Relaxed structures: P4/nmm SnO(001) on Pnma SrHfO3(101)

5 cells of SnO(001) on 1 of SrHfO3(101), with [2-10] along [010]; the film is strained by −3.9% and −4.1% in the plane and +3.5% along its normal. The learned potential PET-MAD placed the film on the substrate, for up to three pairs of terminations. DFT then relaxed up to 6 Å on each side of the interface, with the rest of the substrate held and the rest of the film rigid, and the same atoms of each slab alone.

The interface (20 Hf, 110 O, 50 Sn and 20 Sr atoms), relaxed in r2SCAN+rVV10:
200
Lattice="8.1463 0 0 0 8.1603 0 0 0 57.6" pbc="T T F"
Sr 2.037 1.662 6.834
O 4.404 4.155 6.772
O 7.814 4.157 6.771
O 0.35 7.925 6.753
O 3.724 7.921 6.754
Sr 6.114 2.28 6.939
Sr 2.039 6.154 6.857
Sr 6.109 6.026 6.974
O 6.109 0.256 8.411
O 0.375 1.985 8.599
O 3.699 1.984 8.597
O 2.037 4.456 8.617
Hf 0.017 4.028 8.77
Hf 4.056 4.027 8.77
Hf 4.098 8.105 8.757
Hf 8.12 8.104 8.758
O 6.11 3.628 9.033
O 4.446 6.067 8.997
O 7.775 6.067 8.996
O 2.037 7.806 9.086
Sr 2.037 1.916 10.732
O 4.371 0.189 10.841
O 7.851 0.189 10.842
Sr 2.037 5.955 10.797
O 0.295 3.792 10.855
O 3.781 3.791 10.855
Sr 6.11 6.191 10.939
Sr 6.111 2.067 10.98
O 6.11 4.264 12.55
O 0.291 6.082 12.627
O 3.782 6.082 12.627
O 2.037 0.296 12.662
Hf 0 4.043 12.884
Hf 4.073 4.043 12.884
Hf 0 8.123 12.884
Hf 4.073 8.123 12.884
O 4.364 2.003 13.142
O 7.855 2.003 13.142
O 6.11 7.789 13.107
O 2.037 3.822 13.219
Sr 2.037 1.888 14.846
Sr 2.037 6.01 14.804
O 4.364 4.306 14.924
O 7.855 4.306 14.924
O 0.291 7.872 14.925
O 3.782 7.872 14.925
Sr 6.11 2.13 15.003
Sr 6.11 6.168 15.045
O 6.11 0.196 16.63
O 0.291 2.014 16.707
O 3.782 2.014 16.707
O 2.037 4.389 16.742
Hf 0 4.055 16.965
Hf 4.073 4.055 16.965
Hf 0 8.135 16.965
Hf 4.073 8.135 16.965
O 6.11 3.722 17.187
O 4.364 6.096 17.222
O 7.855 6.096 17.222
O 2.037 7.914 17.299
Sr 2.037 1.943 18.884
Sr 2.037 5.981 18.926
O 4.364 0.239 19.005
O 7.855 0.239 19.005
O 0.291 3.804 19.005
O 3.782 3.804 19.005
Sr 6.11 2.1 19.125
Sr 6.11 6.223 19.083
O 6.106 4.291 20.708
O 2.041 0.327 20.803
O 0.291 6.114 20.767
O 3.786 6.109 20.758
Hf 4.069 4.06 21.024
Hf 8.145 4.063 21.024
Hf 4.069 8.147 21.037
Hf 0.009 8.153 21.038
O 4.368 2.026 21.307
O 7.848 2.032 21.302
O 6.114 7.814 21.307
O 2.031 3.839 21.358
Sr 2.033 5.963 23.01
Sr 2.04 1.973 23.103
O 4.265 4.4 23.063
O 7.915 4.42 23.065
O 0.385 7.912 23.096
O 3.74 7.854 23.098
Sr 6.11 2.076 23.24
Sr 6.095 6.168 23.287
O 4.007 2.012 24.72
O 0.071 2.062 24.738
O 6.135 0.069 24.769
O 2.014 4.122 24.816
Hf 0.073 0.007 25.038
Hf 4.06 4.071 25.013
Hf 8.112 4.115 25.016
Hf 4.044 8.123 25.041
O 6.081 3.923 25.129
O 4.172 6.095 25.343
O 8.043 6.149 25.325
O 2.066 0.03 25.549
Sn 0.312 1.162 28.114
Sn 3.722 2.92 28.1
Sn 7.093 4.384 28.109
Sn 2.047 6.067 28.057
Sn 5.265 7.822 28.078
O 6.181 6.113 29.015
O 2.029 2.014 29.071
O 4.44 1.328 29.323
O 5.426 3.688 29.264
O 3.696 6.974 29.291
O 1.158 7.722 29.279
O 6.813 0.372 29.389
O 7.788 2.731 29.433
O 2.957 4.437 29.404
O 0.449 5.202 29.432
Sn 2.812 0.433 30.433
Sn 4.599 5.333 30.431
Sn 1.299 3.581 30.536
Sn 7.704 6.877 30.475
Sn 6.094 2.039 30.564
Sn 0.426 1.204 33.098
Sn 3.685 2.837 33.098
Sn 6.943 4.469 33.098
Sn 2.055 6.101 33.098
Sn 5.314 7.733 33.098
O 6.943 0.388 34.298
O 4.499 1.205 34.298
O 2.055 2.02 34.298
O 7.758 2.837 34.298
O 5.314 3.652 34.298
O 2.87 4.469 34.298
O 0.426 5.284 34.298
O 6.128 6.101 34.298
O 3.684 6.916 34.298
O 1.241 7.733 34.298
Sn 2.871 0.388 35.5
Sn 6.13 2.02 35.5
Sn 1.242 3.652 35.5
Sn 4.501 5.284 35.5
Sn 7.759 6.916 35.5
Sn 0.426 1.204 38.036
Sn 3.685 2.837 38.036
Sn 6.943 4.469 38.036
Sn 2.055 6.101 38.036
Sn 5.314 7.733 38.036
O 6.943 0.388 39.237
O 4.499 1.205 39.237
O 2.055 2.02 39.237
O 7.758 2.837 39.237
O 5.314 3.652 39.237
O 2.87 4.469 39.237
O 0.426 5.284 39.237
O 6.128 6.101 39.237
O 3.684 6.916 39.237
O 1.241 7.733 39.237
Sn 2.871 0.388 40.439
Sn 6.13 2.02 40.439
Sn 1.242 3.652 40.439
Sn 4.501 5.284 40.439
Sn 7.759 6.916 40.439
Sn 0.426 1.204 42.975
Sn 3.685 2.837 42.975
Sn 6.943 4.469 42.975
Sn 2.055 6.101 42.975
Sn 5.314 7.733 42.975
O 6.943 0.388 44.176
O 4.499 1.205 44.175
O 2.055 2.02 44.176
O 7.758 2.837 44.175
O 5.314 3.652 44.176
O 2.87 4.469 44.175
O 0.426 5.284 44.176
O 6.128 6.101 44.175
O 3.684 6.916 44.176
O 1.241 7.733 44.175
Sn 2.871 0.388 45.377
Sn 6.13 2.02 45.377
Sn 1.242 3.652 45.377
Sn 4.501 5.284 45.377
Sn 7.759 6.916 45.377
Sn 0.424 1.212 48.159
Sn 3.683 2.844 48.159
Sn 6.941 4.476 48.159
Sn 2.054 6.108 48.159
Sn 5.312 7.74 48.159
O 6.94 0.396 49.361
O 4.496 1.212 49.358
O 2.053 2.028 49.361
O 7.755 2.844 49.358
O 5.311 3.66 49.361
O 2.867 4.476 49.358
O 0.423 5.292 49.361
O 6.125 6.108 49.358
O 3.682 6.924 49.361
O 1.238 7.74 49.358
Sn 2.869 0.395 50.574
Sn 6.127 2.027 50.574
Sn 1.239 3.659 50.574
Sn 4.498 5.291 50.574
Sn 7.756 6.923 50.574

The strained slab of P4/nmm SnO(001) alone (50 O and 50 Sn atoms), relaxed in r2SCAN+rVV10:
100
Lattice="8.1463 0 0 0 8.1603 0 0 0 35.84" pbc="T T F"
Sn 0.428 1.213 6.642
Sn 3.686 2.845 6.642
Sn 6.945 4.476 6.642
Sn 2.057 6.109 6.642
Sn 5.316 7.741 6.642
O 6.945 0.397 7.85
O 4.501 1.213 7.847
O 2.057 2.029 7.85
O 7.759 2.845 7.847
O 5.315 3.66 7.85
O 2.872 4.476 7.847
O 0.427 5.293 7.85
O 6.13 6.109 7.847
O 3.686 6.925 7.85
O 1.242 7.741 7.847
Sn 2.872 0.396 9.051
Sn 6.13 2.028 9.051
Sn 1.242 3.66 9.051
Sn 4.501 5.292 9.051
Sn 7.76 6.925 9.051
Sn 0.43 1.207 11.779
Sn 3.689 2.839 11.779
Sn 6.947 4.471 11.779
Sn 2.059 6.103 11.779
Sn 5.318 7.736 11.779
O 6.947 0.391 12.98
O 4.503 1.208 12.98
O 2.059 2.023 12.98
O 7.761 2.84 12.98
O 5.317 3.655 12.98
O 2.874 4.472 12.98
O 0.43 5.287 12.98
O 6.132 6.104 12.98
O 3.688 6.919 12.98
O 1.244 7.736 12.98
Sn 2.875 0.39 14.181
Sn 6.134 2.022 14.181
Sn 1.246 3.654 14.181
Sn 4.505 5.287 14.181
Sn 7.763 6.919 14.181
Sn 0.43 1.207 16.718
Sn 3.689 2.839 16.718
Sn 6.947 4.471 16.718
Sn 2.059 6.103 16.718
Sn 5.318 7.736 16.718
O 6.947 0.391 17.918
O 4.503 1.208 17.918
O 2.059 2.023 17.918
O 7.761 2.84 17.918
O 5.317 3.655 17.918
O 2.874 4.472 17.918
O 0.43 5.287 17.918
O 6.132 6.104 17.918
O 3.688 6.919 17.918
O 1.244 7.736 17.918
Sn 2.875 0.39 19.12
Sn 6.134 2.022 19.12
Sn 1.246 3.654 19.12
Sn 4.505 5.287 19.12
Sn 7.763 6.919 19.12
Sn 0.43 1.207 21.656
Sn 3.689 2.839 21.656
Sn 6.947 4.471 21.656
Sn 2.059 6.103 21.656
Sn 5.318 7.736 21.656
O 6.947 0.391 22.857
O 4.503 1.208 22.857
O 2.059 2.023 22.857
O 7.761 2.84 22.857
O 5.317 3.655 22.857
O 2.874 4.472 22.857
O 0.43 5.287 22.857
O 6.132 6.104 22.857
O 3.688 6.919 22.857
O 1.244 7.736 22.857
Sn 2.875 0.39 24.059
Sn 6.134 2.022 24.059
Sn 1.246 3.654 24.059
Sn 4.505 5.287 24.059
Sn 7.763 6.919 24.059
Sn 0.428 1.214 26.84
Sn 3.687 2.846 26.84
Sn 6.945 4.479 26.84
Sn 2.058 6.111 26.84
Sn 5.316 7.743 26.84
O 6.944 0.398 28.042
O 4.5 1.215 28.04
O 2.056 2.03 28.042
O 7.758 2.847 28.04
O 5.315 3.662 28.042
O 2.871 4.479 28.04
O 0.427 5.295 28.042
O 6.129 6.111 28.04
O 3.686 6.926 28.042
O 1.242 7.743 28.04
Sn 2.872 0.397 29.255
Sn 6.131 2.029 29.255
Sn 1.243 3.662 29.255
Sn 4.502 5.293 29.255
Sn 7.76 6.926 29.255

The interface (20 Hf, 110 O, 50 Sn and 20 Sr atoms), relaxed in r2SCAN+rVV10:
200
Lattice="8.1463 0 0 0 8.1603 0 0 0 60.48" pbc="T T F"
O 6.111 3.982 7.894
O 2.037 0.073 8.018
O 0.072 6.059 8.038
O 4.006 6.058 8.038
Hf 4.13 4.045 8.243
Hf 8.091 4.046 8.244
Hf 0.029 8.074 8.266
Hf 4.044 8.074 8.266
O 2.039 3.952 8.409
O 6.112 8.07 8.448
O 4.126 1.976 8.456
O 8.099 1.977 8.458
Sr 2.036 1.947 10.004
Sr 2.036 5.99 9.978
Sr 6.109 2.038 10.092
O 4.376 4.257 10.184
O 7.848 4.259 10.184
Sr 6.109 6.175 10.185
O 0.27 7.828 10.2
O 3.805 7.829 10.2
O 6.11 0.182 11.871
O 0.314 1.991 11.978
O 3.76 1.991 11.976
O 2.037 4.387 11.985
Hf 4.076 4.023 12.236
Hf 8.142 4.024 12.236
Hf 4.075 8.119 12.241
Hf 8.142 8.12 12.241
O 6.11 3.697 12.449
O 4.364 6.071 12.484
O 7.855 6.071 12.484
O 2.037 7.889 12.561
Sr 2.037 1.918 14.146
Sr 2.037 5.955 14.188
O 4.364 0.214 14.267
O 7.855 0.214 14.267
O 0.291 3.779 14.267
O 3.782 3.779 14.267
Sr 6.11 6.198 14.345
Sr 6.11 2.075 14.388
O 6.11 4.264 15.973
O 0.291 6.082 16.049
O 3.782 6.082 16.049
O 2.037 0.296 16.085
Hf 0 4.043 16.307
Hf 4.073 4.043 16.307
Hf 0 8.123 16.307
Hf 4.073 8.123 16.307
O 6.11 7.789 16.529
O 4.364 2.003 16.564
O 7.855 2.003 16.564
O 2.037 3.822 16.641
Sr 2.037 6.01 18.226
Sr 2.037 1.888 18.268
O 4.364 4.306 18.347
O 7.855 4.306 18.347
O 0.291 7.872 18.347
O 3.782 7.872 18.347
Sr 6.11 2.13 18.425
Sr 6.11 6.168 18.468
O 6.11 0.196 20.053
O 0.291 2.014 20.13
O 3.782 2.014 20.13
O 2.037 4.389 20.165
Hf 0 4.055 20.387
Hf 4.073 4.055 20.387
Hf 0 8.135 20.387
Hf 4.073 8.135 20.387
O 6.11 3.722 20.609
O 4.364 6.096 20.644
O 7.855 6.096 20.644
O 2.037 7.914 20.721
Sr 2.027 1.949 22.289
Sr 2.029 5.982 22.331
O 4.383 0.212 22.419
O 7.86 0.215 22.426
O 0.285 3.832 22.436
O 3.764 3.826 22.429
Sr 6.119 2.093 22.534
Sr 6.115 6.223 22.472
O 2.046 0.362 24.226
O 6.098 4.357 24.182
O 0.366 6.105 24.286
O 3.714 6.102 24.274
Hf 0.01 4.069 24.521
Hf 4.045 4.061 24.499
Hf 4.088 8.139 24.486
Hf 8.145 8.141 24.508
O 4.417 2.025 24.653
O 7.796 2.027 24.666
O 6.118 7.743 24.661
O 2.027 3.777 24.855
Sr 2.066 1.747 26.32
Sr 2.058 6.112 26.296
Sr 6.092 2.304 26.408
Sr 6.061 6.038 26.412
O 4.384 4.233 26.517
O 7.761 4.253 26.524
O 0.364 8.021 26.512
O 3.782 7.997 26.499
Sn 2.187 1.007 29.819
Sn 5.441 2.545 29.836
Sn 0.608 4.198 29.811
Sn 3.78 5.858 29.806
Sn 7.005 7.476 29.786
O 0.511 0.156 30.907
O 4.64 4.196 30.95
O 3.827 1.779 31.041
O 7.094 3.369 30.985
O 7.867 5.847 30.967
O 5.385 6.647 31.047
O 2.956 7.529 30.987
O 6.231 0.918 31.055
O 1.398 2.59 31.108
O 2.205 5.057 31.098
Sn 4.594 0.125 32.238
Sn 7.881 1.747 32.215
Sn 6.254 5.014 32.181
Sn 1.331 6.704 32.184
Sn 3.031 3.414 32.254
Sn 2.175 0.954 34.815
Sn 5.433 2.586 34.815
Sn 0.545 4.218 34.815
Sn 3.804 5.85 34.815
Sn 7.062 7.482 34.815
O 0.545 0.137 36.015
O 6.247 0.954 36.015
O 3.803 1.769 36.015
O 1.36 2.586 36.015
O 7.062 3.401 36.015
O 4.618 4.218 36.015
O 2.174 5.033 36.015
O 7.877 5.85 36.015
O 5.433 6.665 36.015
O 2.989 7.482 36.015
Sn 4.62 0.137 37.217
Sn 7.878 1.769 37.217
Sn 2.991 3.401 37.217
Sn 6.249 5.033 37.217
Sn 1.361 6.665 37.217
Sn 2.175 0.954 39.753
Sn 5.433 2.586 39.753
Sn 0.545 4.218 39.753
Sn 3.804 5.85 39.753
Sn 7.062 7.482 39.753
O 0.545 0.137 40.954
O 6.247 0.954 40.954
O 3.803 1.769 40.954
O 1.36 2.586 40.954
O 7.062 3.401 40.954
O 4.618 4.218 40.954
O 2.174 5.033 40.954
O 7.877 5.85 40.954
O 5.433 6.665 40.954
O 2.989 7.482 40.954
Sn 4.62 0.137 42.156
Sn 7.878 1.769 42.156
Sn 2.991 3.401 42.156
Sn 6.249 5.033 42.156
Sn 1.361 6.665 42.156
Sn 2.175 0.954 44.692
Sn 5.433 2.586 44.692
Sn 0.545 4.218 44.692
Sn 3.804 5.85 44.692
Sn 7.062 7.482 44.692
O 0.545 0.137 45.892
O 6.247 0.954 45.892
O 3.803 1.769 45.892
O 1.36 2.586 45.892
O 7.062 3.401 45.892
O 4.618 4.218 45.892
O 2.174 5.033 45.892
O 7.877 5.85 45.892
O 5.433 6.665 45.892
O 2.989 7.482 45.892
Sn 4.62 0.137 47.094
Sn 7.878 1.769 47.094
Sn 2.991 3.401 47.094
Sn 6.249 5.033 47.094
Sn 1.361 6.665 47.094
Sn 2.173 0.961 49.876
Sn 5.431 2.593 49.876
Sn 0.544 4.225 49.876
Sn 3.802 5.857 49.876
Sn 7.061 7.489 49.876
O 0.542 0.145 51.078
O 6.245 0.961 51.075
O 3.801 1.777 51.078
O 1.357 2.593 51.075
O 7.059 3.409 51.078
O 4.615 4.225 51.075
O 2.172 5.041 51.078
O 7.874 5.857 51.075
O 5.43 6.673 51.078
O 2.986 7.489 51.075
Sn 4.617 0.144 52.291
Sn 7.875 1.776 52.291
Sn 2.988 3.408 52.291
Sn 6.246 5.04 52.291
Sn 1.359 6.672 52.291
